Relaxed structures from a DFT study of interstitial Ga in Si (Fd-3m)

They can include metastable forms, forms that only their symmetry keeps from distorting, and reference structures, such as a clean host or a free molecule. Many lattices were held, and may come from another functional. Learned potentials proposed many of the starting structures, and made any amorphous part.

A supercell with the defect (1 Ga and 216 Si atoms, charge +1), relaxed in r2SCAN:
217
Lattice="16.3327 0 0 0 0 16.3327 0 -16.3327 0" pbc="T T T"
Si 6.121 -15.651 0.682
Si 0.701 -15.64 0.696
Si 3.405 -12.927 0.683
Si 8.82 -12.904 0.678
Si 14.302 -12.909 0.695
Si 0.684 -10.205 0.683
Si 6.119 -10.203 0.682
Si 11.567 -10.205 0.682
Si 3.408 -7.492 0.682
Si 8.842 -7.489 0.683
Si 14.292 -7.49 0.682
Si 0.706 -4.79 0.678
Si 6.122 -4.768 0.683
Si 11.555 -4.784 0.694
Si 8.826 -2.055 0.694
Si 3.406 -2.043 0.682
Si 11.495 -15.577 0.755
Si 14.367 -2.117 0.755
Si 4.763 -14.29 2.044
Si 15.656 -14.287 2.046
Si 2.043 -11.568 2.042
Si 7.472 -11.555 2.047
Si 12.927 -11.559 2.048
Si 4.764 -8.847 2.043
Si 10.206 -8.846 2.043
Si 15.654 -8.848 2.044
Si 2.056 -6.139 2.047
Si 7.484 -6.126 2.042
Si 12.933 -6.133 2.047
Si 4.765 -3.404 2.043
Si 10.204 -3.406 2.045
Si 2.051 -0.683 2.047
Si 7.478 -0.678 2.047
Si 10.136 -14.214 2.114
Si 15.73 -3.475 2.114
Si 12.931 -0.68 2.096
Si 3.405 -15.651 3.408
Si 8.823 -15.656 3.427
Si 14.304 -15.639 3.426
Si 0.683 -12.927 3.406
Si 6.121 -12.929 3.405
Si 11.572 -12.905 3.429
Si 3.403 -10.208 3.404
Si 8.844 -10.205 3.405
Si 14.292 -10.205 3.408
Si 0.682 -7.489 3.405
Si 6.124 -7.487 3.404
Si 11.567 -7.489 3.407
Si 3.405 -4.766 3.405
Si 8.843 -4.768 3.407
Si 14.287 -4.788 3.427
Si 11.556 -2.055 3.423
Si 0.706 -2.039 3.429
Si 6.121 -2.044 3.407
Si 2.043 -14.29 4.765
Si 7.473 -14.287 4.777
Si 12.927 -14.285 4.773
Si 4.763 -11.568 4.765
Si 10.203 -11.555 4.778
Si 15.653 -11.568 4.765
Si 2.043 -8.848 4.765
Si 7.485 -8.846 4.765
Si 12.93 -8.847 4.767
Si 4.765 -6.126 4.765
Si 10.207 -6.126 4.765
Si 15.656 -6.138 4.777
Si 2.055 -3.408 4.778
Si 7.484 -3.403 4.765
Si 12.933 -3.408 4.772
Si 4.764 -0.68 4.767
Si 10.203 -0.678 4.772
Si 15.658 -0.684 4.773
Si 0.684 -15.651 6.128
Si 6.119 -15.653 6.131
Si 11.567 -15.652 6.129
Si 3.403 -12.929 6.126
Si 8.844 -12.929 6.128
Si 14.292 -12.926 6.128
Si 0.681 -10.208 6.126
Si 6.124 -10.208 6.126
Si 11.568 -10.203 6.131
Si 3.403 -7.487 6.126
Si 8.845 -7.487 6.126
Si 14.29 -7.492 6.131
Si 0.682 -4.766 6.128
Si 6.124 -4.765 6.126
Si 11.567 -4.768 6.128
Si 3.408 -2.043 6.131
Si 8.842 -2.044 6.128
Si 14.292 -2.043 6.129
Si 4.764 -14.289 7.486
Si 10.206 -14.29 7.487
Si 15.654 -14.289 7.485
Si 2.043 -11.567 7.485
Si 7.484 -11.568 7.487
Si 12.93 -11.566 7.486
Si 4.764 -8.847 7.486
Si 10.206 -8.847 7.486
Si 15.655 -8.847 7.486
Si 2.043 -6.126 7.487
Si 7.484 -6.126 7.485
Si 12.93 -6.128 7.486
Si 4.764 -3.404 7.486
Si 10.206 -3.404 7.485
Si 15.654 -3.405 7.487
Si 2.045 -0.68 7.486
Si 7.482 -0.68 7.486
Si 12.93 -0.681 7.486
Si 3.408 -15.653 8.842
Si 8.842 -15.651 8.844
Si 14.292 -15.652 8.843
Si 0.682 -12.929 8.844
Si 6.124 -12.929 8.847
Si 11.567 -12.927 8.844
Si 3.403 -10.208 8.847
Si 8.845 -10.208 8.847
Si 14.29 -10.203 8.842
Si 0.681 -7.487 8.847
Si 6.124 -7.487 8.847
Si 11.568 -7.492 8.842
Si 3.403 -4.765 8.847
Si 8.844 -4.766 8.844
Si 14.292 -4.769 8.844
Si 0.684 -2.044 8.844
Si 6.118 -2.043 8.842
Si 11.568 -2.043 8.844
Si 2.055 -14.286 10.194
Si 7.485 -14.29 10.207
Si 12.933 -14.287 10.199
Si 4.765 -11.567 10.206
Si 10.207 -11.568 10.206
Si 15.657 -11.555 10.194
Si 2.043 -8.846 10.206
Si 7.484 -8.848 10.207
Si 12.93 -8.847 10.205
Si 4.763 -6.126 10.207
Si 10.203 -6.139 10.194
Si 15.653 -6.126 10.207
Si 2.043 -3.403 10.207
Si 7.472 -3.408 10.194
Si 12.927 -3.409 10.198
Si 4.764 -0.68 10.205
Si 10.202 -0.683 10.198
Si 15.657 -0.678 10.199
Si 0.705 -15.658 11.545
Si 11.554 -15.64 11.548
Si 14.286 -12.906 11.545
Si 11.572 -4.79 11.543
Si 14.303 -2.057 11.548
Si 8.82 -2.039 11.543
Si 6.121 -15.651 11.565
Si 3.406 -12.929 11.568
Si 8.843 -12.927 11.566
Si 0.682 -10.205 11.568
Si 6.124 -10.208 11.568
Si 11.567 -10.205 11.566
Si 3.403 -7.487 11.568
Si 8.844 -7.489 11.568
Si 14.292 -7.489 11.565
Si 0.683 -4.767 11.566
Si 6.121 -4.766 11.568
Si 3.405 -2.044 11.565
Si 4.765 -14.289 12.928
Si 10.204 -14.287 12.927
Si 15.724 -14.221 12.859
Si 2.055 -11.556 12.925
Si 7.485 -11.568 12.929
Si 12.933 -11.56 12.925
Si 4.764 -8.847 12.928
Si 10.206 -8.848 12.928
Si 15.654 -8.846 12.928
Si 2.043 -6.126 12.929
Si 7.473 -6.138 12.926
Si 12.927 -6.135 12.924
Si 10.135 -3.475 12.852
Si 4.763 -3.405 12.928
Si 15.656 -3.407 12.926
Si 2.051 -0.678 12.925
Si 7.476 -0.684 12.924
Si 12.929 -0.682 12.874
Si 14.365 -15.579 14.217
Si 11.494 -2.117 14.216
Si 3.406 -15.651 14.29
Si 8.824 -15.639 14.279
Si 0.704 -12.906 14.296
Si 6.121 -12.926 14.29
Si 11.554 -12.909 14.28
Si 3.408 -10.203 14.292
Si 8.842 -10.205 14.29
Si 14.292 -10.204 14.29
Si 0.685 -7.489 14.29
Si 6.119 -7.492 14.292
Si 11.567 -7.49 14.291
Si 3.406 -4.769 14.29
Si 8.823 -4.788 14.295
Si 14.304 -4.787 14.278
Si 0.702 -2.057 14.279
Si 6.121 -2.043 14.29
Si 2.051 -14.287 15.65
Si 15.657 -11.56 15.65
Si 10.203 -6.133 15.649
Si 7.478 -3.408 15.649
Si 7.476 -14.285 15.655
Si 12.929 -14.236 15.653
Si 4.764 -11.566 15.652
Si 10.202 -11.559 15.655
Si 2.045 -8.847 15.652
Si 7.482 -8.847 15.652
Si 12.93 -8.847 15.652
Si 4.764 -6.128 15.652
Si 15.658 -6.135 15.655
Si 12.931 -3.458 15.651
Si 2.051 -3.409 15.655
Si 4.764 -0.68 15.652
Si 10.154 -0.68 15.651
Ga 12.928 -0.685 15.655
Si 15.708 -0.681 15.653
